Relaxed structures: Fm-3m Ag(111) on P-3m1 PtS2(0001)

13 cells of Ag(111) on 9 of PtS2(0001), with [4-1-3] along [11-20]; the film is strained by +2.5% and +2.5% in the plane and −1.8% along its normal. The learned potential PET-MAD placed the film on the substrate, for up to three pairs of terminations. DFT then relaxed up to 6 Å on each side of the interface, with the rest of the substrate held and the rest of the film rigid, and the same atoms of each slab alone.

The interface (Ag65Pt45S90), relaxed in r2SCAN+rVV10:
200
Lattice="10.6684 0 0 -5.3342 9.2391 0 0 0 48" pbc="T T F"
S 1.774 1.02 6.752
S 5.33 1.02 6.752
S 8.886 1.02 6.752
S -0.004 4.1 6.752
S 3.552 4.1 6.752
S 7.108 4.1 6.752
S -1.782 7.179 6.752
S 1.774 7.179 6.752
S 5.33 7.179 6.752
Pt 1.774 3.072 7.989
Pt 5.33 3.072 7.989
Pt 8.886 3.072 7.989
Pt -0.004 6.152 7.989
Pt 3.552 6.152 7.989
Pt 7.108 6.152 7.989
Pt -1.782 9.232 7.989
Pt 1.774 9.232 7.989
Pt 5.33 9.232 7.989
S -0.004 2.048 9.202
S 3.552 2.048 9.202
S 7.108 2.048 9.202
S -1.782 5.128 9.202
S 1.774 5.128 9.202
S 5.33 5.128 9.202
S -3.56 8.208 9.202
S -0.004 8.208 9.202
S 3.552 8.208 9.202
S 1.778 1.027 11.835
S 5.334 1.027 11.835
S 8.89 1.027 11.835
S 0 4.106 11.835
S 3.556 4.106 11.835
S 7.112 4.106 11.835
S -1.778 7.186 11.835
S 1.778 7.186 11.835
S 5.334 7.186 11.835
Pt 0 0 13.06
Pt 3.556 0 13.06
Pt 7.112 0 13.06
Pt -1.778 3.08 13.06
Pt 1.778 3.08 13.06
Pt 5.334 3.08 13.06
Pt -3.556 6.159 13.06
Pt 0 6.159 13.06
Pt 3.556 6.159 13.06
S 0 2.053 14.285
S 3.556 2.053 14.285
S 7.112 2.053 14.285
S -1.778 5.133 14.285
S 1.778 5.133 14.285
S 5.334 5.133 14.285
S -3.556 8.213 14.285
S 0 8.213 14.285
S 3.556 8.213 14.285
S 1.778 1.027 16.928
S 5.334 1.027 16.928
S 8.89 1.027 16.928
S 0 4.106 16.928
S 3.556 4.106 16.928
S 7.112 4.106 16.928
S -1.778 7.186 16.928
S 1.778 7.186 16.928
S 5.334 7.186 16.928
Pt 0 0 18.154
Pt 3.556 0 18.154
Pt 7.112 0 18.154
Pt -1.778 3.08 18.154
Pt 1.778 3.08 18.154
Pt 5.334 3.08 18.154
Pt -3.556 6.159 18.154
Pt 0 6.159 18.154
Pt 3.556 6.159 18.154
S 0 2.053 19.379
S 3.556 2.053 19.379
S 7.112 2.053 19.379
S -1.778 5.133 19.379
S 1.778 5.133 19.379
S 5.334 5.133 19.379
S -3.556 8.213 19.379
S 0 8.213 19.379
S 3.556 8.213 19.379
S 1.778 1.027 22.022
S 5.334 1.027 22.022
S 8.89 1.027 22.022
S 0 4.106 22.022
S 3.556 4.106 22.022
S 7.112 4.106 22.022
S -1.778 7.186 22.022
S 1.778 7.186 22.022
S 5.334 7.186 22.022
Pt 0 0 23.247
Pt 3.556 0 23.247
Pt 7.112 0 23.247
Pt -1.778 3.08 23.247
Pt 1.778 3.08 23.247
Pt 5.334 3.08 23.247
Pt -3.556 6.159 23.247
Pt 0 6.159 23.247
Pt 3.556 6.159 23.247
S 0 2.053 24.472
S 3.556 2.053 24.472
S 7.112 2.053 24.472
S -1.778 5.133 24.472
S 1.778 5.133 24.472
S 5.334 5.133 24.472
S -3.556 8.213 24.472
S 0 8.213 24.472
S 3.556 8.213 24.472
S 1.797 1.016 27.128
S 5.336 1.015 27.128
S 8.899 1.002 27.1
S 0.023 4.105 27.098
S 7.105 4.11 27.103
S -1.771 7.19 27.127
S 1.797 7.174 27.147
S 3.565 4.111 27.151
S 5.334 7.173 27.152
Pt -1.77 3.072 28.299
Pt 0.012 6.149 28.346
Pt 1.789 3.071 28.351
Pt 5.346 3.076 28.351
Pt -3.545 6.155 28.354
Pt 3.567 6.153 28.398
Pt -5.327 9.232 28.35
Pt -1.766 9.232 28.365
Pt 1.787 9.232 28.352
S 3.586 2.048 29.647
S 7.145 2.042 29.572
S -0.004 2.069 29.564
S -1.781 5.104 29.568
S 1.758 5.116 29.628
S 5.364 5.109 29.64
S -3.556 8.23 29.646
S -0.002 8.185 29.647
S 3.567 8.233 29.633
Ag 1.945 0.408 32.056
Ag 4.826 1.148 32.057
Ag 7.666 1.866 32.061
Ag -0.096 2.513 32.062
Ag 2.82 3.234 32.052
Ag 5.674 4.041 32.062
Ag -2.109 4.714 32.061
Ag 0.776 5.346 32.061
Ag 3.604 6.101 32.067
Ag 6.474 6.866 32.055
Ag -1.304 7.533 32.057
Ag 1.51 8.217 32.054
Ag 4.351 8.934 32.06
Ag 8.09 0.2 34.327
Ag 0.3 0.864 34.324
Ag 3.172 1.587 34.333
Ag 6.046 2.345 34.325
Ag -1.735 3.03 34.319
Ag 1.138 3.707 34.326
Ag 4.004 4.44 34.334
Ag 6.91 5.172 34.328
Ag -0.878 5.872 34.326
Ag 1.963 6.585 34.336
Ag 4.839 7.282 34.334
Ag -2.942 7.991 34.334
Ag -0.093 8.734 34.336
Ag 6.484 0.661 36.623
Ag 9.356 1.372 36.623
Ag 1.56 2.083 36.623
Ag 4.432 2.793 36.623
Ag 7.304 3.504 36.623
Ag -0.492 4.215 36.623
Ag 2.38 4.926 36.623
Ag 5.253 5.636 36.623
Ag -2.543 6.347 36.623
Ag 0.329 7.058 36.623
Ag 3.201 7.768 36.623
Ag -4.595 8.479 36.623
Ag -1.723 9.19 36.623
Ag 1.975 0.423 38.934
Ag 4.847 1.133 38.934
Ag 7.72 1.844 38.934
Ag -0.076 2.555 38.934
Ag 2.796 3.266 38.934
Ag 5.668 3.976 38.934
Ag -2.128 4.687 38.934
Ag 0.744 5.398 38.934
Ag 3.616 6.108 38.934
Ag 6.489 6.819 38.934
Ag -1.307 7.53 38.934
Ag 1.565 8.24 38.934
Ag 4.437 8.951 38.934
Ag 8.127 0.188 41.247
Ag 0.33 0.899 41.247
Ag 3.203 1.609 41.247
Ag 6.075 2.32 41.247
Ag -1.721 3.031 41.247
Ag 1.151 3.741 41.247
Ag 4.023 4.452 41.247
Ag 6.896 5.163 41.247
Ag -0.9 5.874 41.247
Ag 1.972 6.584 41.247
Ag 4.844 7.295 41.247
Ag -2.952 8.006 41.247
Ag -0.08 8.716 41.247

The strained slab of Fm-3m Ag(111) alone (Ag65), relaxed in r2SCAN+rVV10:
65
Lattice="10.6684 0 0 -5.3342 9.2391 0 0 0 22.4" pbc="T T F"
Ag 1.955 0.424 6.623
Ag 4.828 1.134 6.623
Ag 7.699 1.846 6.623
Ag -0.096 2.557 6.623
Ag 2.776 3.267 6.623
Ag 5.648 3.978 6.622
Ag -2.148 4.689 6.623
Ag 0.724 5.399 6.623
Ag 3.597 6.109 6.623
Ag 6.468 6.82 6.623
Ag -1.328 7.532 6.623
Ag 1.546 8.241 6.622
Ag 4.415 8.953 6.622
Ag 8.108 0.18 8.9
Ag 0.312 0.89 8.9
Ag 3.184 1.601 8.9
Ag 6.056 2.312 8.9
Ag -1.739 3.023 8.9
Ag 1.133 3.733 8.9
Ag 4.005 4.444 8.901
Ag 6.877 5.155 8.9
Ag -0.92 5.865 8.901
Ag 1.953 6.576 8.901
Ag 4.826 7.287 8.901
Ag -2.97 7.998 8.901
Ag -0.098 8.708 8.9
Ag 6.473 0.656 11.19
Ag 9.345 1.367 11.19
Ag 1.549 2.078 11.19
Ag 4.421 2.789 11.19
Ag 7.293 3.499 11.19
Ag -0.503 4.21 11.19
Ag 2.369 4.921 11.19
Ag 5.242 5.631 11.19
Ag -2.554 6.342 11.19
Ag 0.318 7.053 11.19
Ag 3.19 7.763 11.19
Ag -4.606 8.474 11.19
Ag -1.734 9.185 11.19
Ag 1.964 0.418 13.501
Ag 4.837 1.129 13.501
Ag 7.709 1.839 13.501
Ag -0.087 2.55 13.501
Ag 2.785 3.261 13.501
Ag 5.657 3.971 13.501
Ag -2.139 4.682 13.501
Ag 0.733 5.393 13.501
Ag 3.606 6.103 13.501
Ag 6.478 6.814 13.501
Ag -1.318 7.525 13.501
Ag 1.554 8.236 13.501
Ag 4.426 8.946 13.501
Ag 8.116 0.183 15.814
Ag 0.32 0.894 15.814
Ag 3.192 1.605 15.814
Ag 6.064 2.315 15.814
Ag -1.732 3.026 15.814
Ag 1.14 3.737 15.814
Ag 4.013 4.447 15.814
Ag 6.885 5.158 15.814
Ag -0.911 5.869 15.814
Ag 1.961 6.579 15.814
Ag 4.833 7.29 15.814
Ag -2.963 8.001 15.814
Ag -0.091 8.711 15.814
